Relaxed point defects in WAs2O7 (P213)

Each is one defect in a periodic cell, named by the atoms that it adds and removes. Nearby atoms may have rearranged, and its site needn't be the most stable one. Unless it was free, the lattice is the bulk crystal's, which may come from another functional.

One O vacancy (As16O55W8), relaxed in r2SCAN+U:
79
Lattice="-8.3192 -8.3192 0 0 8.3192 8.3192 -8.3192 0 -8.3192" pbc="T T T"
W -16.592 -8.265 -8.277
O -9.78 -1.019 -7.691
O -11.832 -2.688 -7.315
O -13.341 -4.763 -6.788
As -14.365 -6.038 -6.05
O -11.453 -0.644 -5.6
O -13.09 -6.775 -5.026
O -15.102 -5.013 -4.776
W -8.408 -4.075 -4.244
W -12.559 -0.081 -4.086
W -4.243 -0.037 -4.079
O -8.373 0.243 -4.135
O -9.889 -3.106 -3.635
O -11.015 -7.302 -3.518
O -11.017 0.962 -3.504
O -8.97 -5.59 -3.139
O -11.948 -1.559 -3.117
As -9.34 1.081 -3.142
O -8.998 2.753 -3.139
O -15.629 -3.504 -2.701
O -7.368 -3.491 -2.701
O -5.197 0.517 -2.572
As -10.559 -2.234 -2.245
As -6.095 1.903 -1.959
O -11.433 -3.621 -1.573
O -9.346 -7.679 -1.465
O -9.285 0.635 -1.488
O -4.739 2.658 -1.079
As -7.248 -3.129 -1.024
O -16.006 -1.452 -1.031
O -7.691 -1.475 -0.969
As -7.272 5.2 -1.034
O -13.916 -3.126 -0.655
O -5.575 -3.129 -0.685
O -6.788 1.054 -0.56
W -12.402 -4.231 -0.093
O -8.087 -4.12 -0.056
O -8.171 4.274 -0.064
W -12.395 4.084 -0.049
O -4.053 -0.05 0.147
W -8.238 0.089 0.077
O -12.449 -0.044 0.23
O -10.887 3.13 0.505
O -2.617 3.136 0.547
O -9.803 -0.957 0.623
O -11.819 -2.689 0.948
As -3.127 -1.022 1.043
O -8.875 1.54 1.04
O -0.594 1.498 1.037
As -11.456 -1.012 1.068
O -5.146 3.496 1.432
O -7.275 -0.546 1.528
O -7.277 7.734 1.486
As -10.274 2.232 1.891
As -1.936 2.245 1.924
As -6.424 -1.946 2.219
As -6.391 6.392 2.233
O -9.393 3.588 2.645
O -0.977 3.567 2.607
O -11.455 -0.672 2.74
O -7.81 -2.56 3.117
As -5.209 3.118 3.106
O -7.768 5.711 3.123
O -4.832 1.443 3.168
O -6.883 3.181 3.484
O -5.669 -1.067 3.576
O -5.709 7.351 3.556
O -4.276 4.049 4.039
W -8.364 -4.067 4.072
O -8.378 0.156 4.262
O -1.535 5.203 4.694
As -9.349 1.054 5.188
O -3.62 6.792 5.19
O -5.192 0.559 5.698
As -2.258 6.069 6.057
As -6.081 1.937 6.379
O -3.125 4.706 6.78
O -4.759 2.618 7.339
O -6.83 1.05 7.721
